Relaxed structures: I4/mmm Bi2O2Se(101) on P-3m1 SrMg2As2(0001)

4 cells of Bi2O2Se(101) on 6 of SrMg2As2(0001), with [13-1] along [11-20]; the film is strained by +2.5% and −1.5% in the plane and −0.4% along its normal. The learned potential PET-MAD placed the film on the substrate, for up to three pairs of terminations. DFT then relaxed up to 6 Å on each side of the interface, with the rest of the substrate held and the rest of the film rigid, and the same atoms of each slab alone.

The interface (36 As, 48 Bi, 36 Mg, 48 O, 24 Se and 18 Sr atoms), relaxed in r2SCAN+rVV10:
210
Lattice="-8.804 0 0 2.201 -11.4367 0 0 0 56" pbc="T T F"
Mg -4.406 -10.162 6.729
Mg -0.004 -10.162 6.729
Mg -6.607 -6.35 6.729
Mg -2.205 -6.35 6.729
Mg -4.406 -2.538 6.729
Mg -0.004 -2.538 6.729
As -6.606 -8.893 7.315
As -2.204 -8.893 7.315
As -4.405 -5.081 7.315
As -0.003 -5.081 7.315
As -6.606 -1.269 7.315
As -2.204 -1.269 7.315
Sr -6.602 -11.432 9.326
Sr -2.2 -11.432 9.326
Sr -4.401 -7.62 9.326
Sr 0.001 -7.62 9.326
Sr -6.602 -3.808 9.326
Sr -2.2 -3.808 9.326
As -4.402 -10.166 11.245
As 0 -10.166 11.245
As -6.603 -6.354 11.245
As -2.201 -6.354 11.245
As -4.402 -2.542 11.245
As 0 -2.542 11.245
Mg -6.603 -8.895 12.052
Mg -2.201 -8.895 12.052
Mg -4.402 -5.083 12.052
Mg 0 -5.083 12.052
Mg -6.603 -1.271 12.052
Mg -2.201 -1.271 12.052
Mg -4.402 -10.166 13.95
Mg 0 -10.166 13.95
Mg -6.603 -6.354 13.95
Mg -2.201 -6.354 13.95
Mg -4.402 -2.542 13.95
Mg 0 -2.542 13.95
As -6.603 -8.895 14.757
As -2.201 -8.895 14.757
As -4.402 -5.083 14.757
As 0 -5.083 14.757
As -6.603 -1.271 14.757
As -2.201 -1.271 14.757
Sr -4.402 -7.625 16.695
Sr 0 -7.625 16.695
Sr -6.603 -3.812 16.695
Sr -2.201 -3.812 16.695
Sr -4.402 0 16.695
Sr 0 0 16.695
As -4.402 -10.166 18.634
As 0 -10.166 18.634
As -6.603 -6.354 18.634
As -2.201 -6.354 18.634
As -4.402 -2.542 18.634
As 0 -2.542 18.634
Mg -6.603 -8.895 19.44
Mg -2.201 -8.895 19.44
Mg -4.402 -5.083 19.44
Mg 0 -5.083 19.44
Mg -6.603 -1.271 19.44
Mg -2.201 -1.271 19.44
Mg -4.402 -10.166 21.339
Mg 0 -10.166 21.339
Mg -6.603 -6.354 21.339
Mg -2.201 -6.354 21.339
Mg -4.402 -2.542 21.339
Mg 0 -2.542 21.339
As -2.186 -8.895 22.148
As -4.396 -5.076 22.14
As -0.024 -5.082 22.144
As -2.215 -1.293 22.142
As -6.591 -8.883 22.175
As -6.601 -1.271 22.151
Sr -6.647 -3.862 23.997
Sr -0.064 -0.049 23.982
Sr -4.263 -7.552 24.065
Sr -0.023 -7.56 24.117
Sr -4.346 -0.001 24.113
Sr -2.263 -3.841 24.196
As 0.054 -10.205 25.948
As -4.363 -10.099 25.914
As -6.426 -6.326 26
As -4.638 -2.583 25.971
As -0.011 -2.624 26.012
As -2.027 -6.381 26.213
Mg -6.605 -8.899 26.294
Mg -6.747 -1.164 26.616
Mg -1.691 -8.887 27.403
Mg -6.545 -4.021 27.471
Mg -4.248 -6.311 27.578
Mg -1.004 -0.529 27.581
Bi -1.188 -4.252 28.016
Bi -4.089 -1.582 28.508
Bi 1.241 -7.039 28.727
O -2.367 -10.079 28.839
Bi -4.596 -9.889 28.795
O -7.853 -4.771 28.766
O -1.881 -1.759 28.805
O -4.991 -7.556 28.926
Se -7.092 -1.377 29.294
Se -4.394 -4.228 29.389
Se 1.286 -9.952 29.681
Se -1.42 -6.998 29.871
O -6.813 -6.443 30.761
O -0.765 -3.587 30.78
O -3.499 -0.709 30.845
Bi -1.359 -1.376 30.947
Bi -1.776 -9.889 30.956
O -3.966 -9.248 30.968
Bi -7.465 -4.17 31
Bi -4.616 -7.067 31.072
Bi -1.99 -4.78 32.222
Bi -5.326 -10.505 32.304
Bi 0.678 -7.664 32.293
Bi -4.758 -1.882 32.281
O -3.103 -11.159 32.612
O -5.855 -8.271 32.579
O 0.203 -5.404 32.57
O -2.571 -2.557 32.568
Se 0.527 -10.577 33.53
Se -5.072 -4.878 33.502
Se -7.785 -2.034 33.463
Se -2.227 -7.716 33.56
O -4.818 -10.043 34.41
O 1.235 -7.184 34.41
O -1.517 -4.324 34.41
O -4.268 -1.465 34.41
Bi -2.616 -10.633 34.774
Bi -5.367 -7.774 34.774
Bi 0.685 -4.915 34.774
Bi -2.066 -2.056 34.774
Bi -6.111 -11.282 35.876
Bi -0.058 -8.423 35.876
Bi -2.81 -5.564 35.876
Bi -5.561 -2.705 35.876
O -6.654 -9.019 36.245
O -0.602 -6.16 36.245
O -3.353 -3.301 36.245
O -6.104 -0.441 36.245
Se -0.385 -11.356 37.173
Se -3.136 -8.496 37.173
Se -5.888 -5.637 37.173
Se 0.165 -2.778 37.173
O -5.676 -10.829 38.096
O 0.377 -7.97 38.096
O -2.375 -5.111 38.096
O -5.126 -2.252 38.096
Bi -3.474 -11.42 38.461
Bi -6.225 -8.561 38.461
Bi -0.173 -5.702 38.461
Bi -2.924 -2.842 38.461
Bi -0.916 -9.21 39.563
Bi -3.667 -6.351 39.563
Bi -6.419 -3.492 39.563
Bi -0.366 -0.632 39.563
O 1.292 -9.806 39.932
O -1.46 -6.946 39.932
O -4.211 -4.087 39.932
O -6.962 -1.228 39.932
Se -3.994 -9.283 40.859
Se -6.745 -6.424 40.859
Se -0.693 -3.565 40.859
Se -3.444 -0.706 40.859
O -0.481 -8.757 41.783
O -3.233 -5.898 41.783
O -5.984 -3.039 41.783
O -8.735 -0.18 41.783
Bi 1.721 -9.347 42.147
Bi -1.031 -6.488 42.147
Bi -3.782 -3.629 42.147
Bi -6.533 -0.77 42.147
Bi -1.774 -9.997 43.249
Bi -4.525 -7.138 43.249
Bi -7.277 -4.278 43.249
Bi -1.224 -1.419 43.249
O 0.434 -10.592 43.618
O -2.318 -7.733 43.618
O -5.069 -4.874 43.618
O -7.82 -2.015 43.618
Se -4.852 -10.07 44.546
Se 1.201 -7.211 44.546
Se -1.551 -4.352 44.546
Se -4.302 -1.492 44.546
O -1.294 -9.533 45.462
O -4.045 -6.674 45.462
O -6.796 -3.815 45.462
O -0.743 -0.956 45.462
Bi 0.935 -10.018 45.735
Bi -1.816 -7.159 45.735
Bi -4.567 -4.3 45.735
Bi -7.318 -1.441 45.735
Bi -2.529 -10.654 47.123
Bi -5.28 -7.795 47.123
Bi 0.773 -4.936 47.123
Bi -1.978 -2.077 47.123
O -0.28 -11.303 47.331
O -3.031 -8.444 47.331
O -5.783 -5.585 47.331
O 0.27 -2.725 47.331
Se -5.573 -10.884 48.219
Se 0.479 -8.025 48.219
Se -2.272 -5.166 48.219
Se -5.023 -2.307 48.219
O -1.902 -10.129 49.129
O -4.653 -7.269 49.129
O -7.405 -4.41 49.129
O -1.352 -1.551 49.129
Bi 0.229 -10.583 49.304
Bi -2.522 -7.723 49.304
Bi -5.274 -4.864 49.304
Bi -8.025 -2.005 49.304

The strained slab of I4/mmm Bi2O2Se(101) alone (48 Bi, 48 O and 24 Se atoms), relaxed in r2SCAN+rVV10:
120
Lattice="-8.804 0 0 2.201 -11.4367 0 0 0 33.6" pbc="T T F"
Bi -4.64 -10.03 6.507
Bi -7.391 -7.171 6.507
Bi -1.339 -4.311 6.507
Bi -4.089 -1.452 6.508
O -2.494 -10.506 6.686
O -5.245 -7.646 6.686
O 0.807 -4.787 6.686
O -1.943 -1.928 6.686
Se 1.204 -9.748 7.563
Se -1.547 -6.889 7.563
Se -4.299 -4.03 7.563
Se -7.05 -1.171 7.563
O -4.111 -9.332 8.479
O -6.862 -6.473 8.479
O -0.809 -3.614 8.479
O -3.56 -0.754 8.48
Bi -1.874 -9.99 8.684
Bi -4.625 -7.131 8.684
Bi -7.377 -4.271 8.684
Bi -1.324 -1.413 8.683
Bi -5.32 -10.636 10.085
Bi 0.733 -7.777 10.085
Bi -2.019 -4.918 10.085
Bi -4.77 -2.059 10.085
O -3.103 -11.104 10.343
O -5.854 -8.245 10.343
O 0.199 -5.386 10.343
O -2.552 -2.526 10.343
Se 0.444 -10.546 11.297
Se -2.308 -7.687 11.297
Se -5.059 -4.828 11.297
Se -7.81 -1.969 11.297
O -4.828 -10.054 12.196
O 1.225 -7.195 12.196
O -1.526 -4.336 12.196
O -4.277 -1.477 12.196
Bi -2.625 -10.645 12.56
Bi -5.377 -7.785 12.56
Bi 0.676 -4.926 12.56
Bi -2.075 -2.067 12.56
Bi -6.12 -11.294 13.662
Bi -0.068 -8.435 13.662
Bi -2.819 -5.575 13.662
Bi -5.57 -2.716 13.662
O -6.664 -9.03 14.031
O -0.611 -6.171 14.031
O -3.362 -3.312 14.031
O -6.114 -0.453 14.031
Se -0.394 -11.367 14.959
Se -3.146 -8.508 14.959
Se -5.897 -5.649 14.959
Se 0.156 -2.789 14.959
O -5.685 -10.841 15.882
O 0.367 -7.982 15.882
O -2.384 -5.122 15.882
O -5.135 -2.263 15.882
Bi -3.483 -11.431 16.247
Bi -6.235 -8.572 16.247
Bi -0.182 -5.713 16.247
Bi -2.933 -2.854 16.247
Bi -0.926 -9.221 17.349
Bi -3.677 -6.362 17.349
Bi -6.428 -3.503 17.349
Bi -0.375 -0.644 17.349
O 1.282 -9.817 17.718
O -1.469 -6.958 17.718
O -4.22 -4.099 17.718
O -6.972 -1.239 17.718
Se -4.004 -9.295 18.646
Se -6.755 -6.435 18.646
Se -0.702 -3.576 18.646
Se -3.453 -0.717 18.646
O -0.491 -8.768 19.569
O -3.242 -5.909 19.569
O -5.993 -3.05 19.569
O -8.744 -0.191 19.569
Bi 1.711 -9.359 19.933
Bi -1.04 -6.5 19.933
Bi -3.791 -3.64 19.933
Bi -6.542 -0.781 19.933
Bi -1.784 -10.008 21.035
Bi -4.535 -7.149 21.035
Bi -7.286 -4.29 21.035
Bi -1.233 -1.431 21.035
O 0.424 -10.604 21.405
O -2.327 -7.745 21.405
O -5.078 -4.885 21.405
O -7.83 -2.026 21.405
Se -4.862 -10.081 22.332
Se 1.191 -7.222 22.332
Se -1.56 -4.363 22.332
Se -4.311 -1.504 22.332
O -1.303 -9.544 23.248
O -4.054 -6.685 23.248
O -6.806 -3.826 23.248
O -0.753 -0.967 23.248
Bi 0.926 -10.03 23.521
Bi -1.825 -7.171 23.521
Bi -4.577 -4.311 23.521
Bi -7.328 -1.452 23.521
Bi -2.538 -10.666 24.909
Bi -5.289 -7.806 24.909
Bi 0.763 -4.947 24.909
Bi -1.988 -2.088 24.909
O -0.289 -11.314 25.117
O -3.041 -8.455 25.117
O -5.792 -5.596 25.117
O 0.261 -2.737 25.117
Se -5.583 -10.896 26.005
Se 0.47 -8.037 26.005
Se -2.281 -5.177 26.005
Se -5.032 -2.318 26.005
O -1.911 -10.14 26.915
O -4.663 -7.281 26.915
O -7.414 -4.422 26.915
O -1.361 -1.563 26.915
Bi 0.219 -10.594 27.091
Bi -2.532 -7.735 27.091
Bi -5.283 -4.876 27.091
Bi -8.034 -2.017 27.091
